Relaxed structures: amorphous Nb67Si23Ge10 oxide

A learned potential made each cell by melting and quenching, and DFT then relaxed it at 0 K.

A cell of the glass, with its volume free (Ge3Nb20O70Si7), relaxed in r2SCAN+rVV10:
100
Lattice="11.8058 0 0 0 11.8058 0 0 0 11.8058" pbc="T T T"
O 10.416 10.24 0.101
O 3.495 1.509 0.209
O 10.395 4.861 0.231
O 9.562 7.463 0.153
Nb 6.345 10.607 0.197
O 0.992 2.93 0.258
O 7.112 5.22 0.335
O 2.706 6.67 0.797
O 2.747 9.402 0.826
Nb 9.512 8.998 1.104
O 7.787 9.681 1.277
O 5.621 2.998 1.603
O 3.177 4.165 1.633
O 8.386 3.382 1.735
O 5.069 10.453 1.682
Nb 3.751 2.445 1.783
Si 0.758 2.739 1.867
Nb 6.532 4.59 2.051
O 11.117 2.082 2.237
Nb 1.986 5.674 2.285
O 1.983 1.894 2.486
O 0.714 4.256 2.453
O 0.574 6.901 2.648
O 5.24 5.689 2.708
O 10.548 8.998 2.688
Nb 3.553 9.681 2.669
Nb 9.558 2.818 3.036
O 7.944 5.701 2.974
O 4.352 8.141 3.191
O 1.674 9.362 3.237
Ge 0.23 8.415 3.434
O 4.412 1.889 3.601
O 2.872 5.897 3.871
O 6.589 3.761 4.032
O 9.769 4.243 4.076
O 8.762 1.7 4.343
O 3.745 10.555 4.347
Nb 4.656 6.636 4.473
Nb 8.067 5.411 4.785
Nb 5.089 2.952 4.939
O 6.477 6.49 5.045
O 11.588 8.198 5.104
O 9.286 6.748 5.279
O 4.602 4.808 5.529
Ge 8.597 2.272 6.023
O 3.207 2.852 5.985
O 3.93 7.382 5.97
Si 3.75 10.754 5.96
O 8.08 3.95 6.137
Si 10.5 7.494 6.07
O 2.775 0.188 6.332
O 5.796 2.013 6.291
O 5.297 11.091 6.332
O 7.899 0.865 6.825
O 10.177 2.253 6.783
O 11.207 6.338 6.945
O 9.841 8.603 7.048
O 3.202 9.58 6.951
Nb 3.437 4.656 7.145
O 1.599 4.969 7.123
Nb 2.709 1.699 7.449
O 0.924 1.951 7.428
Nb 6.241 0.366 7.587
Si 0.678 6.094 7.889
Nb 3.498 7.976 7.95
O 1.627 7.413 7.954
O 4.034 6.086 8.136
O 4.431 0.849 8.329
Nb 10.945 1.482 8.326
O 3.65 3.344 8.38
O 5.302 8.478 8.355
O 6.806 10.618 8.517
Si 9.466 8.621 8.627
O 11.746 11.632 8.584
O 7.901 8.265 8.845
Si 6.563 9.122 9.098
O 9.35 0.942 9.306
O 6.675 1.33 9.331
O 0.231 5.513 9.348
O 9.842 10.03 9.301
O 10.389 7.546 9.39
O 2.44 1.587 9.671
O 11.564 2.584 9.704
O 9.052 5.3 9.968
O 3.246 8.09 9.958
Si 8.029 1.155 10.25
Nb 4.507 1.597 10.264
Nb 11.419 10.624 10.274
O 0.938 9.42 10.385
O 5.198 3.113 10.648
Ge 1.037 1.851 10.718
Nb 10.847 6.244 10.686
O 6.275 9.244 10.72
O 8.332 2.588 10.946
O 5.233 11.774 11.09
O 0.363 0.318 11.214
O 7.792 0.003 11.385
Nb 2.164 8.11 11.444
Nb 8.652 4.356 11.455
O 0.431 7.175 11.535

A cell of the glass, with its volume free (Ge3Nb20O70Si7), relaxed in r2SCAN+rVV10:
100
Lattice="11.6137 0 0 0 11.6137 0 0 0 11.6137" pbc="T T T"
O 6.155 1.264 0.037
O 2.922 7.043 0.14
Si 7.879 8.268 0.116
O 9.49 8.164 0.231
O 8.56 3.099 0.481
O 1.481 3.834 0.61
O 0.754 8.133 0.666
Nb 6.211 11.087 0.717
O 5.726 3.563 0.765
O 11.129 1.816 1.171
Nb 9.83 0.458 1.302
Ge 10.813 8.662 1.252
O 1.739 0.521 1.369
O 7.13 7.731 1.436
O 10.692 10.422 1.42
O 2.656 9.888 1.464
O 7.905 0.653 1.606
Nb 7.06 2.591 1.598
Nb 1.272 2.351 1.714
Nb 2.749 8.066 1.683
O 4.56 7.907 2.174
O 3.116 2.43 2.426
O 5.798 10.664 2.454
Si 6.048 7.408 2.583
O 6.018 5.819 2.793
O 5.774 1.689 2.852
O 10.515 8.075 2.852
O 7.534 3.753 3.039
O 1.877 7.326 3.171
O 9.916 0.844 3.277
O 0.616 2.94 3.377
Si 6.544 4.745 3.869
Nb 4.173 2.404 3.957
O 6.446 8.058 3.999
O 7.968 10.397 3.963
Nb 6.231 11.612 4.179
O 5.26 3.882 4.356
Si 10.499 8.55 4.413
O 0.946 5.274 4.54
Si 1.356 6.838 4.632
O 10.639 10.156 4.632
Si 1.18 3.693 4.697
O 4.507 0.819 4.84
Nb 9.357 11.609 4.804
O 7.547 1.048 4.896
O 2.718 3.251 4.934
O 0.13 7.763 5.099
O 9.078 8.11 5.053
O 7.062 5.478 5.222
Nb 7.374 8.958 5.365
O 5.932 10.298 5.489
O 2.642 6.969 5.622
O 9.348 3.992 5.686
O 0.455 3.108 6.029
O 9.881 1.217 6.144
O 8.538 10.414 6.468
Nb 10.142 3.001 6.83
Ge 6.383 5.131 6.795
O 6.358 3.35 6.946
O 4.798 5.848 6.999
O 6.987 8.039 6.976
O 2.805 1.406 7.342
Nb 2.96 6.191 7.321
O 0.871 6.421 7.458
O 2.569 4.414 7.602
Nb 1.674 2.626 7.709
O 0.003 1.611 8.064
O 11.004 4.321 8.096
O 7.304 5.72 8.142
O 9.693 7.091 8.099
Si 8.557 10.777 8.053
O 7.489 0.406 8.293
Nb 6.838 2.2 8.346
O 8.781 2.838 8.359
Nb 7.956 7.51 8.572
O 10.035 11.197 8.591
Nb 11.232 6.078 8.709
O 2.95 7.318 8.84
O 8.154 9.422 8.84
O 5.091 1.936 9.048
O 1.705 2.825 9.624
O 0.103 7.87 9.642
Nb 11.042 0.777 9.688
O 6.985 3.222 9.962
O 1.134 5.652 10.125
O 9.642 5.275 10.215
O 10.624 2.606 10.276
Nb 9.052 3.588 10.294
Nb 1.794 7.842 10.318
O 7.425 7.428 10.418
O 0.98 0.141 10.471
O 2.342 9.612 10.468
Ge 2.021 4.222 10.593
O 3.785 4.205 10.595
Nb 4.86 2.625 10.82
O 9.633 0.413 11.04
O 3.499 1.436 11.255
O 4.564 10.748 11.55
O 7.415 9.842 11.598
Nb 2.617 11.233 11.583

A cell of the glass, with its volume free (Ge3Nb20O70Si7), relaxed in r2SCAN+rVV10:
100
Lattice="11.8942 0 0 0 11.8942 0 0 0 11.8942" pbc="T T T"
O 1.171 7.632 0.077
O 10.955 9.404 0.151
Nb 4.498 3.151 0.53
O 5.888 4.541 0.467
O 6.847 7.486 0.602
Ge 7.128 9.238 0.692
O 5.678 9.987 1.291
O 5.479 1.867 1.378
Nb 6.513 5.894 1.532
O 1.953 5.606 1.551
O 8.496 9.466 1.692
Nb 10.356 10.007 1.913
O 10.369 11.707 1.852
O 3.782 3.882 2.057
O 8.08 5.206 2.356
O 0.398 9.442 2.368
O 3.219 9.93 2.391
O 5.109 6.068 2.641
Si 4.788 10.247 2.61
O 7.545 2.462 2.796
Nb 3.043 5.595 3.047
O 4.894 11.815 3.031
Nb 5.975 1.455 3.303
O 2.893 7.42 3.341
Nb 1.807 9.124 3.411
Ge 8.2 3.887 3.535
O 5.365 9.326 3.816
O 10.09 9.527 3.861
O 9.767 3.603 4.215
O 5.051 2.687 4.357
O 1.796 5.151 4.362
O 6.999 0.517 4.573
O 0.587 7.808 4.598
O 7.131 4.494 4.771
O 1.679 10.288 4.812
O 11.255 11.703 5.106
O 4.456 5.383 5.207
Ge 5.591 4.032 5.394
Si 5.266 9.398 5.433
O 11.133 5.365 5.557
Nb 0.867 6.4 5.647
Nb 10.082 9.944 5.637
Si 10.332 3.974 5.702
O 4.038 10.37 5.876
O 4.96 7.909 5.968
O 6.595 10.055 6.05
Nb 0.724 11.379 6.216
O 2.328 0.684 6.269
O 11.39 2.863 6.298
O 8.999 11.325 6.296
Nb 7.223 0.023 6.439
Si 4.204 6.55 6.374
O 2.608 6.739 6.355
O 9.035 8.541 6.424
O 7.19 6.285 6.748
O 11.627 9.752 6.689
O 5.326 0.692 6.757
O 9.097 4.001 6.76
O 7.736 1.777 6.989
O 5.531 3.571 7.036
Nb 3.771 11.75 7.148
O 0.223 6.904 7.487
Nb 8.002 7.506 7.64
O 11.855 0.607 7.712
Si 8.425 2.966 7.826
O 4.751 6.113 7.847
O 2.004 10.585 7.831
Nb 11.431 2.35 8.132
O 7.174 11.227 8.375
O 3.42 4.012 8.523
O 9.365 6.565 8.523
O 11.2 4.362 8.582
O 4.437 10.491 8.597
O 9.639 2.221 8.673
O 6.531 8.361 8.693
O 7.403 3.725 8.822
Nb 5.571 4.325 8.83
O 3.214 8.01 8.824
Nb 11.244 6.162 8.915
O 3.509 1.071 9.062
Nb 2.519 9.697 9.336
O 1.036 2.528 9.363
Nb 4.89 7.389 9.592
Nb 6.201 10.358 9.646
Nb 2.817 2.896 9.783
O 6.042 5.849 9.879
O 0.84 9.236 10.019
O 1.025 5.696 10.073
O 5.011 3.229 10.271
O 10.945 7.336 10.438
Si 3.879 0.339 10.528
O 4.974 8.927 10.593
O 5.436 11.826 10.645
O 2.885 10.976 10.735
O 3.766 6.573 11.043
O 7.457 9.878 10.993
Si 11.872 8.433 11.173
O 2.758 4.005 11.398
O 3.439 1.601 11.477
Nb 2.086 5.996 11.528

A cell of the glass, with its volume free (Ge3Nb20O70Si7), relaxed in r2SCAN+rVV10:
100
Lattice="11.3964 0 0 0 11.3964 0 0 0 11.3964" pbc="T T T"
O 10.093 6.754 0.038
O 0.781 8.341 0.065
Nb 5.572 8.131 0.208
O 1.48 5.776 0.284
O 3.613 7.65 0.341
O 6.201 3.351 0.443
O 8.008 5.255 0.419
O 4.848 9.895 0.411
O 3.525 3.694 0.511
Nb 3.281 5.817 0.543
O 5.471 5.971 0.473
O 10.314 3.836 0.638
Nb 4.648 2.329 0.71
Si 6.565 4.868 0.948
Nb 3.078 10.445 1.062
Nb 0.321 7.049 1.33
O 3.294 0.914 1.416
O 0.725 2.547 1.89
Si 11.09 3.806 2.059
O 1.251 11.044 2.071
O 5.749 8.029 2.193
O 0.21 5.3 2.386
O 1.754 7.59 2.398
O 6.626 4.795 2.542
O 3.467 5.69 2.477
O 5.143 2.167 2.651
O 10.511 7.876 2.693
Nb 1.618 1.209 2.878
O 3.27 9.729 2.904
O 10.135 3.444 3.342
O 7.724 9.198 3.584
O 2.525 2.987 3.739
Nb 2.71 6.753 3.882
Nb 6.081 8.332 3.957
Si 6.489 4.986 4.117
O 9.542 11.042 4.142
O 3.339 0.61 4.161
O 0.457 1.167 4.338
Si 3.71 10.396 4.322
Nb 4.566 2.362 4.398
O 6.533 6.539 4.503
O 4.133 7.641 4.534
Nb 10.702 7.603 4.507
O 5.279 10.055 4.475
O 5.174 4.164 4.596
O 7.828 4.308 4.78
O 10.099 5.871 4.806
O 1.097 7.627 4.864
O 2.356 5.274 5.018
Ge 8.432 9.923 5.041
Si 1.932 3.723 5.073
Nb 9.628 4.011 5.082
Ge 10.372 0.739 5.177
O 5.812 1.643 5.502
O 9.763 8.813 5.567
O 9.339 2.106 5.666
O 0.416 3.643 5.666
O 2.973 9.957 5.744
O 7.173 8.714 5.963
O 3.06 2.936 6.066
O 7.771 11.202 6.105
O 10.883 0.006 6.693
Nb 7.314 1.407 7.025
O 9.769 4.529 7.035
O 7.264 3.318 7.218
O 4.383 4.837 7.316
Si 3.329 3.653 7.533
O 6.573 6.521 7.541
O 3.759 7.645 7.648
Nb 3.353 9.58 7.557
Nb 6.702 8.44 7.745
O 5.303 9.677 7.754
Nb 0.009 4.036 7.913
O 1.894 4.303 7.885
Ge 10.424 0.714 8.226
O 5.947 1.002 8.224
O 8.722 1.091 8.288
O 11.257 2.269 8.345
Nb 7.554 4.843 8.394
O 3.517 11.331 8.412
O 1.779 9.271 8.512
O 3.808 2.538 8.56
Nb 4.632 6.238 8.61
O 8.1 8.983 8.783
Si 4.482 1.115 8.943
O 10.763 8.199 9.092
O 8.658 6.237 9.314
O 6.071 4.845 9.389
O 11.11 4.907 9.474
O 11.161 11.191 9.468
O 8.591 3.726 9.587
O 5.539 7.739 9.64
O 3.519 5.67 9.906
Nb 0.428 9.453 9.93
Nb 9.108 8.158 10.336
O 4.718 1.2 10.553
Nb 9.516 4.928 10.717
O 2.11 10.375 10.954
O 9.953 9.549 11.062
O 7.457 8.204 11.385

A cell of the glass, with its volume free (Ge3Nb20O70Si7), relaxed in r2SCAN+rVV10:
100
Lattice="11.2961 0 0 0 11.2961 0 0 0 11.2961" pbc="T T T"
Nb 4.874 4.153 0.06
Si 5.812 7.323 0.128
O 7.262 8.078 0.085
Nb 9.139 8.438 0.242
Nb 8.668 3.306 0.281
O 6.055 5.737 0.293
O 4.302 2.363 0.418
O 6.837 3.357 0.584
Ge 0.686 4.406 0.776
O 3.442 5.103 0.789
O 10.341 3.836 1.219
O 9.462 6.53 1.218
Nb 4.634 0.672 1.36
O 4.958 7.965 1.353
O 9.335 8.897 2.037
O 6.168 1.28 2.163
O 8.552 2.638 2.335
O 1.46 4.671 2.284
O 3.158 1.125 2.483
O 4.906 3.883 2.489
O 4.441 10.299 2.465
Nb 6.556 3.079 2.793
Nb 3.31 5.166 2.753
O 7.392 4.82 2.946
O 2.765 6.927 2.93
Nb 9.627 7.124 2.91
Nb 4.347 8.302 3.136
O 0.239 2.507 3.294
Nb 9.944 3.454 3.425
O 5.224 6.336 3.417
O 0.063 7.72 3.559
O 2.578 9.278 3.557
O 10.07 5.288 3.66
O 7.878 7.241 3.661
Si 6.778 6.042 3.849
O 1.153 11.232 4.014
Nb 3.232 11.167 4.019
O 2.939 4.36 4.4
O 5.569 8.795 4.393
O 5.008 0.587 4.491
O 6.546 2.679 4.598
Nb 1.537 7.939 4.725
Nb 0.879 1.518 4.877
O 9.627 2.676 5.096
O 2.657 1.553 5.163
O 3.444 7.667 5.158
O 6.991 5.511 5.357
Si 5.887 1.456 5.486
O 1.293 6.259 5.611
O 3.612 10.229 5.752
Ge 1.998 4.651 5.865
O 0.706 9.182 5.943
O 0.716 3.446 5.959
O 7.209 0.681 6.061
Nb 4.678 8.742 6.292
O 11.224 0.822 6.457
O 5.015 2.143 6.657
O 5.39 6.981 6.743
Si 6.536 5.906 6.851
O 6.388 9.453 6.953
Nb 10.164 2.771 7.054
O 3.258 4.514 7.061
Ge 7.474 10.732 7.235
O 9.335 4.386 7.265
Nb 0.228 10.251 7.443
O 6.068 4.538 7.586
O 7.801 6.518 7.713
O 9.19 10.441 7.68
O 3.674 8.525 7.91
O 9.005 1.743 8.038
Nb 4.571 3.441 7.976
O 1.934 10.742 8.004
O 10.987 6.15 8.323
O 0.078 2.914 8.535
O 2.812 2.488 8.627
O 0.061 8.856 8.577
O 4.402 11.225 8.648
Nb 9.203 5.75 8.694
O 7.083 0.057 8.904
O 11.097 0.378 9.245
O 5.576 2.215 9.272
Si 2.981 10.763 9.284
Si 3.557 8.058 9.448
Nb 9.274 0.303 9.457
Si 5.616 0.625 9.483
Nb 1.393 2.04 9.606
O 4.37 4.495 9.645
O 2.244 7.118 9.598
Nb 0.367 7.236 9.863
O 9.394 7.173 9.944
O 8.852 4.425 10.1
O 4.949 7.535 10.052
O 3.119 9.44 10.192
O 2.306 0.501 10.335
O 9.055 10.125 10.585
O 8.982 1.656 10.809
O 5.448 0.06 10.994
O 0.423 5.689 10.96
O 1.327 3.053 11.152
O 11.142 8.392 11.225

A cell of the glass, with its volume free (Ge3Nb20O70Si7), relaxed in r2SCAN+rVV10:
100
Lattice="11.6374 0 0 0 11.6374 0 0 0 11.6374" pbc="T T T"
O 11.011 8.45 0.11
O 6.443 9.782 0.09
O 9.302 6.103 0.266
O 4.191 3.755 0.677
O 4.356 7.759 0.789
Nb 9.293 7.789 0.918
O 8.751 10.012 1.026
O 7.779 2.52 1.401
O 1.721 4.069 1.354
O 2.947 1.566 1.531
Si 3.067 3.177 1.677
O 7.641 8.012 1.95
Nb 6.679 10.026 1.962
O 5.019 11.028 1.959
O 2.914 9.628 2.235
O 10.302 7.298 2.528
Nb 3.214 11.578 2.534
O 7.413 0.034 2.591
Nb 3.72 8.007 2.569
O 5.477 2.585 2.824
O 3.996 5.997 2.965
O 1.289 11.534 3.006
Nb 7.212 1.864 3.074
O 6.471 5.938 3.089
O 5.504 8.705 3.052
O 1.922 7.3 3.154
O 3.233 3.666 3.256
O 0.344 5.159 3.345
Nb 5.294 4.412 3.596
Nb 2.179 5.379 3.626
Nb 7.142 7.441 3.842
O 7.264 3.79 4.018
Nb 10.486 6.191 4.043
O 7.813 9.542 4.005
O 3.703 0.333 4.205
O 8.848 1.969 4.168
O 10.474 11.061 4.179
Si 0.484 11.093 4.318
O 9.815 4.475 4.557
O 8.717 6.852 4.585
O 3.53 8.313 4.789
O 0.952 9.58 4.752
O 6.334 1.27 4.877
Si 8.618 3.445 4.855
Nb 8.95 10.463 5.129
O 4.924 4.477 5.255
O 2.224 5.912 5.347
O 11.491 7.072 5.324
Nb 1.608 7.933 5.375
O 0.817 0.466 5.549
O 6.188 7.61 5.468
O 5.365 10.346 5.542
Nb 4.991 0.552 5.805
Ge 4.903 8.705 5.839
O 9.756 9.145 6.029
O 8.319 3.384 6.442
O 3.615 1.654 6.574
O 10.449 1.639 6.775
O 8.205 11.161 6.782
Si 0.098 0.681 6.989
O 1.902 8.337 7.111
O 5.861 0.559 7.52
O 4.499 8.585 7.502
O 11.228 10.855 7.492
Ge 9.248 2.55 7.647
O 2.931 10.963 7.916
Si 7.325 0.165 8.05
Ge 2.848 1.107 8.048
O 1.123 1.399 8.02
Nb 10.055 9.419 8.062
O 8.367 8.455 8.177
O 8.175 1.485 8.518
Nb 3.082 9.223 8.624
O 10.039 3.706 8.675
O 11.077 8.114 8.73
O 7.155 10.778 9.287
O 8.64 6.067 9.353
Si 7.959 7.522 9.441
O 3.61 1.674 9.475
O 5.071 4.396 9.479
O 3.633 7.503 9.695
O 9.752 10.416 9.689
O 6.372 7.462 9.756
O 1.57 9.063 9.837
O 11.483 5.881 9.988
O 4.312 9.9 10
Nb 9.692 4.709 10.249
O 2.338 3.929 10.293
Nb 4.434 3.145 10.44
Nb 0.458 7.696 10.495
Nb 4.939 8.276 10.682
O 8.356 3.501 10.756
O 8.505 8.352 10.754
Nb 8.29 10.561 10.882
O 6.053 2.19 10.971
O 8.263 0.77 11.227
Nb 1.105 4.748 11.273
O 11.052 3.868 11.365
Si 7.582 2.247 11.452
O 1.592 6.631 11.6
